Relaxed point defects in Bi7Ta3O18 (P1)

Each is one defect in a periodic cell, named by the atoms that it adds and removes. Nearby atoms may have rearranged, and its site needn't be the most stable one. Unless it was free, the lattice is the bulk crystal's, which may come from another functional.

One interstitial Zn atom (Bi28O72Ta12Zn, charge +2), loosely relaxed in r2SCAN:
113
Lattice="-6.6454 -7.6149 0.0366 -6.665 7.6111 0.0318 1.1453 3.7917 -16.2097" pbc="T T T"
Bi -12.113 3.767 -16.076
Bi -5.49 3.831 -16.092
Bi -8.968 1.886 -16.011
Bi -2.334 1.907 -15.981
Bi -8.934 5.671 -15.965
Bi -2.321 5.67 -16.029
O -4.445 -1.653 -15.255
O -7.256 -0.017 -15.245
O -4.441 1.583 -15.237
O -4.454 5.983 -15.243
O -7.302 7.607 -15.205
O -4.449 9.205 -15.245
O -7.87 3.78 -15.084
O -1.231 3.822 -15.117
O -9.011 1.58 -13.688
O -2.366 1.605 -13.67
O -9.015 5.984 -13.677
O -2.363 5.995 -13.728
O -10.668 3.784 -13.616
O -4.011 3.788 -13.632
Ta -4.38 -1.925 -13.209
Bi -7.521 -0.011 -13.176
Ta -11.046 1.882 -13.179
Ta -4.396 1.893 -13.173
Ta -4.38 5.688 -13.158
Bi -7.527 7.604 -13.145
O -6.246 -2.295 -13.013
O -4.776 -0.022 -12.97
O -6.271 2.248 -13.043
Bi -7.919 3.781 -12.985
Bi -1.273 3.806 -13.022
O -6.26 5.315 -13.002
O -4.803 7.598 -12.961
O -6.273 9.871 -13.042
O -3.717 -2.164 -11.402
O -10.389 2.13 -11.368
O -3.73 5.473 -11.389
O -3.837 2.116 -11.347
Bi -6.333 -3.773 -9.756
O -9.381 -0.002 -9.762
O -2.784 -0.001 -9.796
O -1.327 2.306 -9.769
O -7.945 -2.28 -9.724
O -7.915 2.249 -9.727
O -7.925 5.369 -9.681
Ta -3.156 -1.909 -9.579
Bi -6.707 0.066 -9.586
Ta -9.794 1.906 -9.551
Bi -6.241 3.86 -9.609
Bi -6.661 7.528 -9.573
Ta -3.163 1.899 -9.537
Ta -3.192 5.73 -9.489
O -5.172 -1.613 -9.123
O -11.799 1.539 -9.065
O -10.15 3.798 -9.065
O -3.575 3.808 -9.093
O -5.187 5.992 -9.137
O -5.195 1.615 -8.986
O -6.375 -3.855 -7.671
O -9.621 -1.617 -7.48
O -3.073 -1.574 -7.522
O -6.907 0.052 -7.498
O -9.703 1.571 -7.482
O -3.079 1.615 -7.493
O -6.546 3.755 -7.512
O -6.94 7.667 -7.498
Bi -5.216 -1.849 -6.818
Bi -11.934 1.78 -6.821
Bi -5.279 1.864 -6.668
Bi -2.092 3.837 -6.727
Bi -8.686 3.758 -6.587
Bi -8.772 -0.029 -6.18
Bi -2.102 -0.006 -6.206
Bi -5.455 5.608 -6.154
O -4.139 3.788 -5.797
O -4.424 -3.767 -5.729
O -4.389 -0.052 -5.522
O -11.02 -0.041 -5.433
O -7.807 5.42 -5.355
O -1.028 2.406 -5.254
O -7.75 -2.378 -5.195
O -7.882 2.234 -5.234
Zn -6.261 -3.799 -4.808
O -5.644 5.343 -3.885
O -0.569 0.023 -3.803
O -7.245 -0.028 -3.676
O -5.644 2.182 -3.541
O -5.678 -5.261 -3.396
O -5.708 -2.379 -3.419
Bi -4.546 -0.053 -3.295
O -2.913 1.505 -3.265
Ta -7.571 1.879 -3.284
Bi -4.067 3.737 -3.313
Ta -7.586 5.728 -3.293
Ta -7.696 -1.876 -3.15
O -2.814 -1.545 -3.173
Bi -11.152 0.082 -3.188
Ta -1.014 1.846 -3.228
Bi -3.905 -3.813 -3.142
O -9.575 -1.517 -3.091
O -9.532 1.563 -3.048
O -7.885 3.818 -2.863
O -8.032 -3.825 -2.772
O -7.062 6.06 -1.471
O -7.384 -6.106 -1.307
O -7.365 -1.569 -1.263
O -7.298 1.58 -1.325
O -4.415 3.819 -1.094
O -4.281 -3.786 -0.987
O -4.555 -0.003 -0.697
O -11.185 0.007 -0.632
Bi -6.565 -3.806 -0.365
Bi -6.586 3.769 -0.372

One interstitial Zn atom (Bi28O72Ta12Zn), loosely relaxed in r2SCAN:
113
Lattice="-6.6454 -7.6149 0.0366 -6.665 7.6111 0.0318 1.1453 3.7917 -16.2097" pbc="T T T"
Bi -5.486 3.84 -16.17
Bi -2.345 1.806 -16.125
Bi -8.962 5.729 -16.078
Bi -9.048 1.871 -15.982
Bi -2.357 5.702 -16.01
O -7.693 7.624 -15.776
O -4.48 -1.633 -15.246
O -7.293 0.003 -15.157
O -4.472 1.555 -15.243
O -7.813 3.779 -15.157
O -1.172 3.863 -15.192
O -4.482 5.994 -15.177
O -4.471 9.172 -15.167
O -2.28 1.678 -13.86
O -8.935 5.912 -13.841
O -2.335 5.988 -13.691
O -8.989 1.611 -13.613
O -10.581 3.778 -13.571
O -3.933 3.789 -13.617
Bi -7.381 7.605 -13.366
Ta -4.368 1.914 -13.265
Ta -4.351 -1.967 -13.233
Bi -7.545 -0.003 -13.124
Ta -11.002 1.875 -13.102
Bi -1.273 3.741 -13.103
Bi -7.917 3.85 -13.065
Ta -4.328 5.69 -13.111
O -6.186 -2.29 -12.968
O -6.207 2.243 -13.024
O -6.22 9.886 -12.994
O -4.577 -0.018 -12.936
O -6.192 5.304 -12.924
O -4.613 7.595 -12.799
Zn -2.585 -0.099 -11.622
O -3.563 -2.008 -11.426
O -3.664 2.007 -11.396
O -3.653 5.39 -11.358
O -10.436 2.189 -11.285
O -9.485 0.003 -9.764
O -2.902 0.007 -9.679
Bi -6.346 -3.757 -9.615
O -8.034 2.321 -9.578
O -1.39 2.311 -9.574
Bi -6.356 3.912 -9.626
O -8.008 -2.282 -9.534
Bi -6.722 -0.017 -9.493
Ta -9.871 1.883 -9.462
Ta -3.255 1.972 -9.465
O -8.029 5.362 -9.526
Bi -6.733 7.596 -9.471
Ta -3.292 -1.942 -9.354
Ta -3.261 5.749 -9.447
O -5.262 -1.627 -9.228
O -5.255 6.007 -9.206
O -3.692 3.817 -9.081
O -11.881 1.567 -8.954
O -5.247 1.581 -9.014
O -10.336 3.799 -9.039
O -6.38 -3.851 -7.52
O -3.138 -1.588 -7.451
O -3.15 1.606 -7.454
O -6.397 3.779 -7.534
O -9.782 -1.575 -7.444
O -6.943 0.049 -7.421
O -9.784 1.588 -7.428
O -6.958 7.671 -7.379
Bi -5.358 1.838 -6.656
Bi -2.044 3.798 -6.685
Bi -12.003 1.836 -6.624
Bi -8.687 3.773 -6.641
Bi -5.43 -2.03 -6.153
Bi -2.165 0.005 -6.16
Bi -5.431 5.579 -6.178
Bi -8.831 -0.037 -6.15
O -10.763 3.787 -5.692
O -4.118 3.784 -5.728
O -11.059 -0.058 -5.406
O -4.437 -0.026 -5.448
O -7.802 -2.238 -5.334
O -7.796 2.285 -5.276
O -1.183 2.266 -5.33
O -7.805 5.357 -5.333
O -5.616 -2.291 -3.874
O -5.606 5.348 -3.86
O -7.185 -0.001 -3.772
O -0.54 -0.006 -3.826
O -5.602 -5.409 -3.617
O -5.599 2.191 -3.535
Bi -4.06 -3.87 -3.352
Ta -0.906 1.886 -3.381
Ta -7.592 -1.9 -3.303
Ta -7.575 1.881 -3.343
Bi -4.053 3.75 -3.333
Ta -7.614 5.71 -3.324
O -9.455 -1.523 -3.151
O -2.804 -1.531 -3.198
Bi -11.148 0.01 -3.196
Bi -4.494 0.062 -3.216
O -9.497 1.524 -3.172
O -2.838 1.531 -3.201
O -7.855 -3.81 -2.865
O -7.827 3.803 -2.855
O -7.053 -1.562 -1.469
O -7.116 6.011 -1.454
O -7.218 -6.076 -1.406
O -7.31 1.586 -1.363
O -4.548 -3.783 -1.131
O -4.452 3.863 -1.1
O -11.224 -0.133 -0.665
O -4.579 0.187 -0.732
Bi -6.65 -3.838 -0.393
Bi -6.641 3.779 -0.425
Bi -6.652 7.593 0.031

One interstitial Zn atom (Bi28O72Ta12Zn, charge +1, atomic moments summing to 0.7 μB), loosely relaxed in r2SCAN:
113
Lattice="-6.6454 -7.6149 0.0366 -6.665 7.6111 0.0318 1.1453 3.7917 -16.2097" pbc="T T T"
Bi -5.5 3.801 -16.169
Bi -2.322 1.927 -15.977
Bi -12.069 3.786 -16.02
Bi -9.013 1.889 -15.928
Bi -8.997 5.7 -15.917
Bi -2.366 5.701 -15.896
O -4.489 -1.655 -15.243
O -7.33 0.006 -15.169
O -4.549 1.607 -15.198
O -4.531 5.986 -15.203
O -7.343 7.661 -15.173
O -4.479 9.209 -15.223
O -7.937 3.825 -15.031
O -1.28 3.853 -14.995
O -9.08 6.027 -13.659
O -9.069 1.601 -13.636
O -2.429 1.633 -13.576
O -10.745 3.796 -13.587
O -4.113 3.803 -13.6
O -2.439 6.023 -13.627
Ta -4.451 1.903 -13.155
Ta -4.421 -1.916 -13.123
Bi -7.546 0.014 -13.097
Ta -11.096 1.891 -13.123
Ta -4.455 5.696 -13.128
Bi -7.583 7.638 -13.103
O -4.856 -0.011 -12.95
O -6.328 9.877 -12.983
O -6.301 -2.269 -12.917
O -6.345 2.253 -12.948
Bi -7.966 3.801 -12.932
Bi -1.314 3.803 -12.921
O -6.335 5.344 -12.932
O -4.869 7.61 -12.934
O -3.748 -2.147 -11.369
O -10.464 2.12 -11.327
O -3.881 2.124 -11.324
O -3.809 5.464 -11.341
O -9.461 -0.013 -9.755
O -2.809 -0.009 -9.787
O -7.984 2.302 -9.668
O -1.338 2.3 -9.719
Bi -6.249 -3.744 -9.643
O -7.983 -2.294 -9.577
Bi -6.259 3.864 -9.647
O -7.983 5.323 -9.609
Ta -3.21 -1.895 -9.457
Bi -6.66 -0.035 -9.508
Ta -9.821 1.893 -9.501
Ta -3.178 1.894 -9.526
Ta -3.227 5.72 -9.475
Bi -6.687 7.57 -9.512
O -5.226 -1.64 -9.123
O -10.273 3.79 -9.073
O -3.617 3.799 -9.085
O -5.238 5.982 -9.065
O -11.855 1.557 -8.98
O -5.21 1.568 -8.993
O -6.323 -3.882 -7.552
O -3.086 -1.602 -7.488
O -9.748 1.577 -7.466
O -3.091 1.595 -7.492
O -6.343 3.758 -7.549
O -9.762 -1.603 -7.431
O -6.915 0.061 -7.436
O -6.935 7.679 -7.44
Bi -11.934 1.818 -6.694
Bi -5.314 1.844 -6.71
Bi -8.67 3.773 -6.684
Bi -2.02 3.805 -6.747
Bi -5.256 5.605 -6.374
Bi -5.36 -2.072 -6.281
Bi -8.757 -0.013 -6.154
Bi -2.13 -0.035 -6.213
O -4.038 3.807 -5.758
O -10.724 3.776 -5.699
O -4.403 -0.067 -5.485
O -11.002 -0.049 -5.404
O -7.817 5.357 -5.365
O -7.762 -2.259 -5.349
O -7.824 2.256 -5.3
O -1.184 2.289 -5.324
O -5.566 -2.264 -3.877
O -5.538 5.314 -3.887
O -7.129 7.611 -3.865
O -7.159 -0.014 -3.799
O -5.577 2.172 -3.645
O -5.556 -5.384 -3.495
Ta -0.828 1.92 -3.465
Bi -4.677 0.027 -3.351
Ta -7.584 1.885 -3.353
Ta -7.453 5.657 -3.431
Bi -4.021 -3.799 -3.304
Ta -7.583 -1.931 -3.339
Bi -4.047 3.728 -3.333
O -9.436 -1.544 -3.165
Bi -11.119 0.001 -3.208
O -9.476 1.517 -3.16
O -2.692 -1.453 -3.14
O -2.786 1.405 -3.135
O -7.836 -3.826 -2.886
O -7.807 3.801 -2.906
Zn -2.173 -0.047 -1.762
O -7.041 -1.599 -1.484
O -7.026 6.096 -1.54
O -7.349 -6.214 -1.415
O -7.211 1.584 -1.413
O -4.422 -3.708 -1.066
O -4.458 3.841 -1.079
O -11.173 0.019 -0.58
O -4.575 0.05 -0.615
Bi -6.615 3.784 -0.387
Bi -6.574 -3.766 -0.343
